Relaxed structures: Fm-3m Pd(110) on Im-3m Mo(110)

6 cells of Pd(110) on 9 of Mo(110), with [1-10] along [1-15]; the film is strained by −1.0% and −1.0% in the plane and +1.5% along its normal. The learned potential PET-MAD placed the film on the substrate, for up to three pairs of terminations. DFT then relaxed up to 6 Å on each side of the interface, with the rest of the substrate held and the rest of the film rigid, and the same atoms of each slab alone.

The interface (Mo54Pd54), relaxed in r2SCAN+rVV10:
108
Lattice="-2.727 -7.713 0 8.1809 0 0 0 0 38.4" pbc="T T F"
Mo -1.819 -6.425 7.174
Mo 0.908 -6.425 7.174
Mo 3.635 -6.425 7.174
Mo -0.001 -3.854 7.174
Mo 2.726 -3.854 7.174
Mo 5.453 -3.854 7.174
Mo 1.817 -1.283 7.174
Mo 4.544 -1.283 7.174
Mo 7.271 -1.283 7.174
Mo -0.909 -5.142 9.295
Mo 1.818 -5.142 9.295
Mo 4.545 -5.142 9.295
Mo 0.909 -2.571 9.295
Mo 3.636 -2.571 9.295
Mo 6.363 -2.571 9.295
Mo 0 0 9.295
Mo 2.727 0 9.295
Mo 5.454 0 9.295
Mo -1.818 -6.428 11.52
Mo 0.909 -6.428 11.52
Mo 3.636 -6.428 11.52
Mo 0 -3.857 11.52
Mo 2.727 -3.857 11.52
Mo 5.454 -3.857 11.52
Mo 1.818 -1.286 11.52
Mo 4.545 -1.286 11.52
Mo 7.272 -1.286 11.52
Mo 1.816 -5.145 13.75
Mo 6.366 -2.567 13.743
Mo 2.725 -0.006 13.745
Mo -2.723 -7.708 13.75
Mo 2.723 -7.71 13.751
Mo -0.91 -5.14 13.754
Mo 4.545 -5.139 13.751
Mo 0.907 -2.576 13.752
Mo 3.641 -2.575 13.752
Mo 7.283 -1.263 15.948
Mo -1.816 -6.408 15.977
Mo 0.89 -6.431 15.951
Mo 3.648 -6.442 15.978
Mo 0.002 -3.872 15.984
Mo 5.474 -3.86 15.957
Mo 2.713 -3.842 15.976
Mo 1.806 -1.313 15.956
Mo 4.543 -1.283 15.979
Mo 1.811 -5.216 18.087
Mo 4.543 -5.074 18.102
Mo 6.412 -2.51 18.062
Mo 2.672 -0.055 18.077
Mo -2.657 -7.687 18.172
Mo 2.707 -7.69 18.156
Mo 0.841 -2.58 18.211
Mo 3.662 -2.608 18.15
Mo -0.898 -5.15 18.316
Pd 0.707 -6.839 20.22
Pd 5.843 -3.451 20.243
Pd 2.321 -1.691 20.227
Pd 6.928 -0.883 20.209
Pd 5.168 -6.041 20.293
Pd 1.429 -4.247 20.307
Pd 2.891 -6.445 21.589
Pd -0.804 -5.143 21.637
Pd 3.674 -3.846 21.605
Pd 4.632 -1.282 21.554
Pd 0.05 -2.564 21.71
Pd 1.041 -0.011 21.731
Pd 0.59 -7.081 23.018
Pd 5.093 -5.767 23.042
Pd 1.464 -4.52 23.045
Pd 5.967 -3.204 23.023
Pd 2.384 -1.945 23.041
Pd 6.892 -0.631 23.036
Pd 2.824 -6.428 24.425
Pd -0.813 -5.144 24.422
Pd 3.731 -3.859 24.428
Pd 0.09 -2.572 24.441
Pd 4.641 -1.287 24.422
Pd 1.01 -0.002 24.446
Pd 0.55 -7.071 25.836
Pd 5.095 -5.786 25.836
Pd 1.459 -4.5 25.836
Pd 6.004 -3.215 25.836
Pd 2.368 -1.929 25.836
Pd 6.913 -0.644 25.836
Pd 2.824 -6.429 27.203
Pd -0.812 -5.143 27.203
Pd 3.733 -3.858 27.203
Pd 0.097 -2.572 27.203
Pd 4.642 -1.287 27.203
Pd 1.006 -0.001 27.203
Pd 0.553 -7.068 28.595
Pd 5.098 -5.783 28.595
Pd 1.462 -4.497 28.595
Pd 6.007 -3.212 28.595
Pd 2.371 -1.926 28.595
Pd 6.916 -0.641 28.595
Pd 2.826 -6.428 30.019
Pd -0.81 -5.142 30.019
Pd 3.735 -3.857 30.019
Pd 0.099 -2.571 30.019
Pd 4.644 -1.286 30.019
Pd 1.008 0 30.019
Pd 0.555 -7.072 31.317
Pd 5.1 -5.787 31.317
Pd 1.464 -4.501 31.317
Pd 6.009 -3.216 31.317
Pd 2.373 -1.93 31.317
Pd 6.918 -0.644 31.317

The strained slab of Fm-3m Pd(110) alone (Pd54), relaxed in r2SCAN+rVV10:
54
Lattice="-2.727 -7.713 0 8.1809 0 0 0 0 24" pbc="T T F"
Pd 0.559 -7.073 6.516
Pd 5.104 -5.787 6.516
Pd 1.468 -4.502 6.516
Pd 6.013 -3.216 6.516
Pd 2.377 -1.931 6.516
Pd 6.922 -0.645 6.516
Pd 2.831 -6.43 7.799
Pd -0.805 -5.145 7.799
Pd 3.74 -3.859 7.799
Pd 0.104 -2.574 7.799
Pd 4.649 -1.288 7.799
Pd 1.013 -0.003 7.799
Pd 0.558 -7.074 9.228
Pd 5.103 -5.788 9.228
Pd 1.467 -4.503 9.228
Pd 6.012 -3.217 9.228
Pd 2.376 -1.932 9.228
Pd 6.921 -0.646 9.228
Pd 2.83 -6.431 10.603
Pd -0.806 -5.146 10.603
Pd 3.739 -3.86 10.603
Pd 0.103 -2.575 10.603
Pd 4.648 -1.289 10.603
Pd 1.012 -0.004 10.603
Pd 0.558 -7.074 12.005
Pd 5.103 -5.788 12.005
Pd 1.467 -4.503 12.005
Pd 6.012 -3.217 12.005
Pd 2.376 -1.932 12.005
Pd 6.92 -0.646 12.005
Pd 2.831 -6.431 13.371
Pd -0.805 -5.146 13.371
Pd 3.74 -3.86 13.371
Pd 0.104 -2.575 13.371
Pd 4.649 -1.289 13.371
Pd 1.013 -0.004 13.371
Pd 0.56 -7.071 14.764
Pd 5.105 -5.785 14.764
Pd 1.469 -4.5 14.764
Pd 6.014 -3.214 14.764
Pd 2.378 -1.929 14.764
Pd 6.923 -0.643 14.764
Pd 2.833 -6.43 16.188
Pd -0.802 -5.144 16.188
Pd 3.743 -3.859 16.188
Pd 0.106 -2.573 16.188
Pd 4.652 -1.288 16.188
Pd 1.016 -0.002 16.188
Pd 0.562 -7.074 17.486
Pd 5.107 -5.789 17.486
Pd 1.472 -4.503 17.486
Pd 6.016 -3.218 17.486
Pd 2.381 -1.932 17.486
Pd 6.925 -0.647 17.486
